Relaxed structures: amorphous Sb5S48Te47

A learned potential made each cell by melting and quenching, and DFT then relaxed it at 0 K.

A cell of the glass, with its volume free (S47Sb4Te46), relaxed in r2SCAN+rVV10:
97
Lattice="14.3177 0 0 0 14.3177 0 0 0 14.3177" pbc="T T T"
S 6.698 3.15 0.112
S 9.786 1.326 0.207
Te 10.339 6.908 0.326
Te 7.538 13.829 0.631
S 8.259 5.779 0.693
Te 13.746 2.206 0.754
S 12.962 11.951 0.764
Te 4.824 1.889 0.891
S 5.512 12.247 0.875
S 2.809 3.531 1.113
S 3.039 7.53 1.335
Te 9.75 9.455 1.344
S 6.113 10.447 1.486
Te 13.684 9.862 1.675
Te 0.994 13.275 1.788
Te 0.204 6.365 1.868
Te 11.297 1.433 1.982
S 8.904 12.693 2.28
Sb 4.988 5.234 2.474
Te 11.857 5.632 2.641
S 2.473 0.373 3.06
S 5.326 2.816 3.115
Te 11.53 9.582 3.424
Te 13.15 13.358 3.462
S 5.757 13.899 3.731
Te 0.9 2.237 3.786
S 6.789 6.508 3.803
S 9.379 13.982 3.778
Te 5.514 10.157 3.968
S 1.323 8.8 4.062
S 4.485 12.413 4.17
S 3.406 5.216 4.373
Te 9.146 4.55 4.461
S 7.966 9.685 4.708
Te 13.24 4.312 5.013
S 2.167 10.369 5.016
S 14.102 0.557 5.151
Te 11.086 2.666 5.343
S 0.836 7.377 5.44
Te 10.374 6.761 5.506
Sb 7.49 13.666 5.572
Te 3.995 7.178 5.679
S 6.282 6.41 5.79
S 7.628 1.764 6.08
S 8.248 10.546 6.491
S 11.265 12.073 6.496
Te 5.298 2.269 6.564
Te 13.267 8.747 6.76
Te 2.78 13.505 6.797
S 5.11 10.229 6.936
S 2.194 2.769 7.133
Te 0.772 10.972 7.192
Te 9.998 13.925 7.458
S 9.339 6.104 7.706
S 6.882 9.643 7.753
Te 5.254 13.145 8.091
Te 11.595 10.61 8.431
Te 3.203 4.536 8.549
Te 1.538 0.916 8.559
Te 0.846 5.914 8.574
S 5.371 1.216 8.73
Te 11.796 4.51 8.837
S 9.383 7.741 8.891
Te 2.725 9.103 8.947
S 13.482 11.805 9.221
S 6.624 4.788 9.415
Te 10.417 1.841 9.656
Te 8.277 12.482 9.67
Te 6.25 7.071 9.884
S 3.84 7.054 10.108
Te 14.12 3.881 10.276
S 0.902 8.72 10.458
S 2.273 12.118 10.637
Te 11.283 7.756 10.717
Te 9.888 4.316 11.086
Te 8.957 0.132 11.501
S 5.494 10.536 11.529
S 10.97 10.99 11.72
Sb 0.469 10.831 11.787
S 5.233 14.145 11.768
Te 6.633 3.754 11.93
Te 9.172 9.202 11.91
S 0.292 0.04 12.023
S 7.236 11.488 11.968
Te 3.72 1.68 12.115
Te 12.859 1.856 12.441
S 3.296 5.255 12.603
Sb 3.793 12.169 12.574
Te 7.109 6.503 12.785
S 11.297 4.253 12.914
S 12.9 8.43 13.001
S 1.863 0.413 13.237
Te 10.743 12.822 13.155
Te 14.153 6.49 13.38
Te 2.709 7.781 13.396
S 2.104 3.946 13.573
S 1.841 10.229 13.804

A cell of the glass, with its volume free (S48Sb6Te47), relaxed in r2SCAN+rVV10:
101
Lattice="14.5492 0 0 0 14.5492 0 0 0 14.5492" pbc="T T T"
Te 0.893 3.514 0.111
Te 4.391 11.626 0.098
Te 6.531 6.912 0.346
S 9.718 1.687 0.442
Te 3.372 4.718 0.449
S 4.402 0.959 0.533
Te 12.022 1.49 1.042
S 9.549 12.46 1.054
S 9.727 8.14 1.183
S 0.835 1.341 1.256
S 0.726 9.591 1.407
Te 8.486 14.387 1.629
Sb 0.98 7.145 1.907
Te 6.52 9.904 2.016
Te 13.469 12.408 2.14
S 6.332 2.858 2.229
S 12.479 3.523 2.235
Te 10.503 6.197 2.248
Te 2.73 10.705 2.302
Te 7.241 4.987 2.878
Te 5.568 12.382 2.989
S 13.593 7.299 3.462
Te 3.264 3.005 3.649
Te 4.769 6.605 3.674
Te 9.711 9.563 3.698
Te 1.066 13.026 3.67
S 12.491 10.879 3.844
S 9.784 14.469 3.751
S 7.371 8.878 4.02
Te 11.563 3.877 4.483
S 2.516 7.773 4.527
S 3.415 0.759 4.6
Te 0.935 4.11 4.59
S 10.542 7.526 4.561
Te 14.069 9.295 4.682
Te 13.365 0.085 4.771
Te 9.705 1.744 5.283
Te 5.585 0.833 5.866
Te 6.669 12.12 5.946
Te 10.069 11.115 6.119
Te 7.836 5.648 6.191
Te 1.695 6.271 6.192
Te 5.051 5.395 6.304
S 4.529 11.133 6.552
Te 4.932 8.701 6.876
Te 13.659 1.62 6.955
S 8.029 10.396 7.157
S 8.038 0.624 7.301
Te 2.085 1.024 7.486
S 12.875 8.139 7.723
Te 1.515 11.991 7.748
S 13.656 12.355 7.657
S 10.554 3.317 7.793
S 13.156 4.897 7.874
S 1.383 9.612 7.881
S 4.641 0.681 8.057
S 11.861 6.416 8.162
S 8.156 7.012 8.2
S 10.74 14.141 8.439
Te 8.454 2.716 8.496
Te 5.253 3.653 9.133
Te 13.041 14.173 9.145
S 4.972 8.583 9.252
S 1.611 0.374 9.738
S 13.945 4.191 9.718
Te 2.669 4.267 9.692
S 8.22 5.74 9.805
Sb 13.333 9.37 9.824
S 7.6 13.4 9.784
Te 2.59 8.142 9.858
Sb 9.803 12.312 9.917
S 10.921 8.982 10.513
S 4.097 12.452 10.457
S 6.345 5.461 10.56
Sb 6.371 11.51 10.699
S 14.343 7.462 11.007
Te 9.102 2.073 11.286
S 11.47 2.123 11.371
Te 1.6 2.222 11.523
Te 12.357 4.407 11.482
S 5.686 0.969 11.782
Te 3.148 10.571 11.881
S 3.127 6.871 12.078
S 1.065 11.485 12.082
S 10.367 13.317 12.109
Te 6.318 8.421 12.518
Te 12.399 12.134 12.624
S 14.525 0.401 12.724
Te 10.732 8.013 12.665
Te 3.889 0.072 12.919
Te 8.289 10.283 13.148
S 6.729 12.241 13.079
S 4.706 3.913 13.186
Sb 0.001 8.646 13.254
Te 8.156 5.044 13.494
S 2.549 8.254 13.455
Sb 6.352 2.352 14.238
S 1.037 14.41 14.342
Te 11.598 10.133 14.369
S 10.314 4.907 14.48
S 14.021 6.59 14.518

A cell of the glass, with its volume free (S47Sb4Te46), relaxed in r2SCAN+rVV10:
97
Lattice="14.3823 0 0 0 14.3823 0 0 0 14.3823" pbc="T T T"
S 11.26 12.064 0.085
Te 6.632 10.652 0.277
Te 8.001 1.031 0.694
S 0.39 12.52 0.737
S 3.65 8.892 0.765
S 5.669 8.518 0.895
S 0.548 10.51 0.859
S 5.405 3.776 1.167
S 0.917 4.397 1.205
S 2.55 1.096 1.286
S 4.331 5.394 1.734
Te 12.621 13.213 1.686
Te 14.348 2.314 1.787
S 8.573 5.597 1.77
Te 11.561 3.473 2.065
Sb 13.359 6.544 2.056
S 7.116 11.799 2.396
S 3.883 12.369 2.397
S 11.943 8.663 2.465
Te 7.362 3.65 2.638
S 9.095 11.598 2.755
S 0.928 7.849 3.035
Te 2.348 14.217 3.212
S 8.515 6.993 3.288
Te 2.853 4.59 3.486
Sb 13.651 9.898 3.643
S 3.249 10.903 3.671
S 0.396 1.825 4.034
S 10.236 0.291 4.258
Te 6.594 0.582 4.37
Te 10.471 2.605 4.45
S 13.296 5.384 4.37
S 10.216 6.719 4.38
S 6.074 8.994 4.637
Te 9.446 10.197 4.785
S 11.589 11.177 4.931
Te 4.023 1.189 5.18
S 4.505 4.697 5.306
Te 0.46 6.865 5.436
Te 4.709 10.817 5.594
S 13.565 8.805 5.94
S 9.701 5.665 6.146
S 6.142 7.516 6.073
Te 12.094 13.826 6.097
S 4.37 6.518 6.259
S 8.395 11.764 6.278
Te 7.531 2.34 6.384
S 1.156 11.86 6.573
S 2.671 13.143 6.827
Te 12.847 1.944 6.931
S 13.873 12.303 7.594
Te 13.343 5.581 7.783
Te 10.807 6.947 7.882
Te 5.663 1.516 8.244
Te 9.905 10.978 8.176
S 2.196 9.033 8.369
Te 6.661 13.314 8.62
Te 2.18 2.476 9.014
S 3.776 4.263 9.1
S 6.667 5.613 9.121
S 5.317 9.346 9.145
Te 8.684 4.262 9.192
S 3.713 8.004 9.253
Sb 7.487 8.138 9.354
Te 9.646 0.388 9.455
Te 11.691 2.296 9.518
S 7.956 10.799 9.57
Te 4.026 12.515 9.611
Te 0.724 6.188 9.955
Te 14.075 14.055 9.98
Te 0.65 9.56 10.306
Te 11.363 9.389 10.672
Te 7.72 2.057 10.899
Te 0.433 3.613 11.033
Te 1.37 12.103 11.128
Sb 5.148 4.107 11.217
S 11.79 5.401 11.248
Te 3.641 0.885 11.292
Te 9.539 5.988 11.802
S 4.899 11.685 11.757
S 7.394 8.263 11.859
Te 9.104 10.039 12.146
S 4.872 6.283 12.182
Te 10.717 13.249 12.347
Te 14.295 0.771 12.635
S 3.601 2.901 12.699
Te 2.405 6.562 12.776
Te 7.823 13.647 12.91
Te 11.748 1.838 13.011
S 3.113 8.862 13.186
Te 12.828 4.505 13.252
Te 8.671 3.292 13.439
Te 13.452 9.56 13.373
Te 4.797 13.531 13.376
S 10.713 7.262 13.703
S 14.327 7.393 13.757
S 9.534 8.756 14.287

A cell of the glass, with its volume free (S48Sb6Te47), relaxed in r2SCAN+rVV10:
101
Lattice="14.5621 0 0 0 14.5621 0 0 0 14.5621" pbc="T T T"
S 11.461 7.371 0.051
Te 9.956 1.451 0.311
Te 12.926 13.65 0.259
Te 7.209 14.128 0.416
Te 12.129 3.857 0.77
S 2.048 11.088 0.857
Te 14.407 5.596 1.139
S 4.484 2.782 1.196
S 5.651 11.159 1.212
S 0.939 14.39 1.626
S 2.77 7.583 1.731
Te 6.074 8.395 1.839
Te 8.654 9.212 2.253
S 13.419 9.9 2.259
Te 3.701 11.797 2.428
S 1.063 1.734 2.465
S 6.366 5.875 2.509
Te 11.569 11.444 2.621
Te 12.443 7.795 2.848
Sb 3.625 5.217 3.046
Sb 3.522 1.378 3.068
Te 8.668 2.295 3.137
S 0.484 13.04 3.119
S 11.947 0.786 3.408
Te 0.661 4.635 3.651
S 9.883 5.65 3.815
Sb 2.086 8.387 3.884
Te 6.311 14.054 3.89
Te 9.12 14.273 3.964
Te 11.065 3.368 4.095
S 3.731 10.245 4.288
S 4.42 3.217 4.44
Te 7.629 5.845 4.622
Sb 13.47 14.148 4.817
S 12.035 12.067 4.9
S 3.574 6.736 5.063
S 12.832 8.301 5.28
S 7.434 9.169 5.598
S 2.382 0.659 5.801
S 7.771 11.133 5.853
S 5.221 13.557 6.117
Te 13.344 6.125 6.189
Te 1.97 3.153 6.535
S 0.563 11.403 6.636
S 8.393 2.914 6.846
S 4.18 0.543 6.87
Te 13.82 2.771 6.953
Te 10.469 1.806 7.076
Te 5.612 4.7 7.152
Te 5.447 8.763 7.163
S 9.187 11.343 7.312
Te 1.627 6.07 7.762
Te 8.536 5.208 7.907
Te 13.299 10.157 7.911
Te 2.54 11.292 7.926
S 11.945 6.565 8.249
S 5.729 10.799 8.319
Te 13.09 13.272 8.476
Te 7.824 14.481 8.586
S 10.97 4.899 8.784
S 8.775 8.123 8.953
S 9.857 1.043 9.348
Te 13.636 1.386 9.385
Te 4.41 5.8 9.366
Sb 7.959 10.656 9.454
S 2.228 13.083 9.556
S 10.925 12.774 9.763
S 14.544 9.736 9.877
Te 5.942 2.197 9.957
Te 14.479 5.708 10.048
S 10.847 10.715 9.956
S 7.433 13.002 10.369
S 4.023 3.741 10.553
S 4.671 0.533 10.871
S 9.164 7.62 10.856
Te 8.232 5.321 11.279
Sb 13.949 11.63 11.427
S 1.886 12.34 11.425
S 7.852 2.314 11.673
S 11.579 10.127 11.738
Te 4.443 10.791 11.692
S 1.638 5.475 11.764
Te 6.873 9.481 12.262
S 4.448 7.303 12.436
Te 13.426 0.753 12.514
Te 12.355 6.993 12.477
Te 12.372 4.077 12.58
S 10.394 0.256 12.681
S 1.148 1.322 12.912
Te 0.871 8.367 12.962
S 8.11 11.279 13.302
Te 4.225 1.765 13.496
Te 1.241 3.808 13.542
S 10.904 13.016 13.487
S 14.288 10.389 13.555
Te 5.053 5.575 13.932
Te 3.437 9.324 13.943
Te 7.87 5.79 13.961
Te 7.184 2.182 14.06
Te 9.776 9.664 14.268
Te 4.515 13.671 14.302

A cell of the glass, with its volume free (S48Sb4Te47), relaxed in r2SCAN+rVV10:
99
Lattice="14.4915 0 0 0 14.4915 0 0 0 14.4915" pbc="T T T"
S 11.721 14.351 0.092
Te 12.932 3.309 0.175
S 8.086 14.418 0.231
Sb 9.959 1.534 0.292
Te 6.454 1.731 0.327
Te 11.325 5.622 0.608
S 6.677 9.455 0.616
Te 3.645 3.742 0.756
Te 10.742 12.249 0.816
Te 2.479 6.996 0.87
S 5.251 5.719 1.188
S 1.624 1.679 1.308
Te 8.046 7.6 1.587
S 6.965 11.054 1.787
Te 3.417 11.28 1.779
Te 10.301 9.105 1.912
S 2.741 0.286 2.192
Te 13.711 9.188 2.227
S 13.42 0.441 2.932
S 9.973 1.623 2.858
Te 10.191 5.139 3.009
Te 14.284 6.528 2.981
S 2.998 7.99 3.13
S 4.97 2.781 3.246
Te 6.236 4.733 3.284
Te 1.15 11.323 3.281
S 9.88 14.131 3.286
S 0.814 3.782 3.446
S 4.95 8.183 3.544
Te 13.098 2.85 3.653
Te 5.511 10.786 3.903
Te 6.481 13.763 3.939
S 10.514 9.565 4.293
Te 12.064 13.659 4.431
Te 1.416 13.994 4.524
S 9.478 11.282 4.742
Te 12.251 6.055 4.761
Te 2.366 2.982 5.246
S 3.497 13.481 5.761
S 1.092 8.268 5.985
Te 3.003 6.845 6.173
Te 8.32 2.526 6.288
S 7.433 6.832 6.274
S 3.886 10.399 6.313
Te 5.928 4.956 6.36
Te 7.893 10.687 6.529
S 13.82 10.919 6.464
S 14.298 12.892 6.491
Te 6.622 14.47 6.518
S 10.013 4.482 6.554
S 11.772 1.572 6.881
S 0.688 2.556 6.894
S 4.713 1.898 6.967
S 9.942 0.778 7.082
S 4.537 8.715 7.131
S 10.286 8.136 7.398
Sb 0.167 4.895 7.664
Te 3.016 12.573 7.945
Sb 0.883 9.713 8.084
S 2.578 5.639 8.173
Te 11.577 3.647 8.255
Sb 8.522 6.694 8.522
S 10.977 9.53 8.626
Te 9.393 11.499 8.619
S 13.772 7.859 8.746
S 4.694 2.483 8.846
Te 12.783 13.596 8.984
S 1.913 0.078 9.095
Te 6.421 4.317 9.237
S 7.227 8.599 9.509
S 7.957 14.28 9.778
S 0.534 4.349 10.046
Te 5.15 7.484 10.174
Te 14.24 11.831 10.416
Te 13.692 2.401 10.508
S 4.091 9.817 10.61
S 1.784 13.41 10.715
Te 9.655 1.076 10.976
Te 6.704 12.568 11.048
S 11.609 14.181 11.148
Te 13.46 7.902 11.155
Te 10.725 7.302 11.456
S 4.982 14.241 11.607
Te 2.235 7.578 11.742
S 10.71 10.907 11.929
Te 6.604 2.669 12.136
Te 11.83 3.681 12.089
S 9.46 9.357 12.133
S 4.839 10.624 12.288
Te 7.926 5.051 12.669
S 2.837 4.135 12.923
Te 5.81 6.801 12.867
S 1.357 5.531 12.983
Te 2.443 11.828 13.458
Te 0.755 0.796 13.576
S 11.922 10.974 13.607
Te 4.354 13.954 13.9
Te 0.635 8.836 14.295
S 0.404 13.114 14.347

A cell of the glass, with its volume free (S48Sb6Te47), relaxed in r2SCAN+rVV10:
101
Lattice="14.648 0 0 0 14.648 0 0 0 14.648" pbc="T T T"
Te 8.769 8.031 0.013
S 3.574 8.76 0.01
Sb 14.264 2.997 0.099
S 6.484 12.644 0.119
S 2.026 3.608 0.166
Te 5.611 4.835 0.274
Te 8.074 1.352 0.685
S 5.366 9.397 0.668
S 9.398 11.31 1.275
S 5.694 1.457 1.399
Te 10.615 6.799 1.663
S 0.741 9.972 1.739
S 14.209 13.957 1.703
S 2.642 0.511 1.963
S 1.528 6.682 2.021
Te 11.496 10.375 2.21
Te 6.197 7.701 2.296
Sb 2.655 2.985 2.429
S 8.876 3.55 2.39
Te 7.528 11.176 2.848
Te 12.218 13.153 2.828
Te 5.078 14.433 3.076
S 14.001 9.473 3.17
S 0.41 3.004 3.429
Te 14.512 6.662 3.611
Sb 0.917 14.296 3.78
Te 7.944 14.261 3.785
Te 3.983 7.882 3.943
S 2.24 12.222 3.875
Te 11.183 1.954 3.966
Te 6.114 4.725 4.115
Te 8.077 2.692 4.442
Te 11.262 4.734 4.549
Te 8.755 9.524 4.654
S 13.389 12.883 4.869
S 4.58 9.868 5.227
Te 1.03 4.541 5.287
S 0.948 8.128 5.546
Te 10.411 11.644 5.491
S 11.566 7.704 5.57
Te 4.39 1.157 5.829
Te 12.709 1.203 6.195
Te 1.835 12.403 6.318
Te 4.61 4.496 6.416
Sb 13.299 9.258 6.371
Te 7.603 14.422 6.666
Te 4.585 13.11 6.795
S 1.695 6.86 6.891
Te 12.488 4.025 7.018
Te 7.846 7.309 7.161
S 9.375 12.808 7.303
S 1.314 1.3 7.635
Te 4.782 9.463 7.602
S 7.184 9.452 8.015
Te 6.634 3.647 8.125
Te 11.369 6.737 8.117
Te 1.509 10.106 8.272
S 13.468 7.981 8.454
Te 3.544 1.328 8.663
Te 10.774 2.536 8.671
S 10.571 10.389 8.935
S 14.605 0.623 8.974
Te 0.573 4.491 9.173
S 1.089 12.225 9.233
Te 12.926 11.278 9.283
Te 6.806 6.057 9.421
S 7.637 14.452 9.572
Te 3.147 3.949 9.777
S 10.155 4.499 10.086
Te 7.045 12.195 10.056
S 11.853 5.584 10.37
S 4.646 12.375 10.478
S 9.976 9.326 10.566
Te 12.068 13.525 10.627
Te 13.949 2.51 10.728
S 3.241 7.933 10.673
Te 1.348 9.283 11.167
Te 9.393 0.915 11.414
S 7.844 2.758 11.42
S 2.165 14.581 11.373
S 14.269 7.755 11.793
Te 5.704 1.756 12.092
S 9.748 10.646 12.13
S 1.407 1.517 12.175
S 6.231 7.774 12.294
S 4.216 11.467 12.262
S 4.852 3.878 12.72
S 14.116 4.257 12.681
Sb 3.986 6.966 12.92
S 11.487 10.365 13.143
Sb 7.618 5.908 13.203
Te 12.743 12.535 13.162
S 10.378 4.405 13.618
S 0.129 0.786 13.668
S 7.723 13.893 13.802
Te 10.924 1.933 13.927
Te 0.511 7.051 14.04
Te 4.179 13.07 14.064
S 11.259 13.785 14.429
S 11.774 5.603 14.507
S 14.599 9.452 14.621
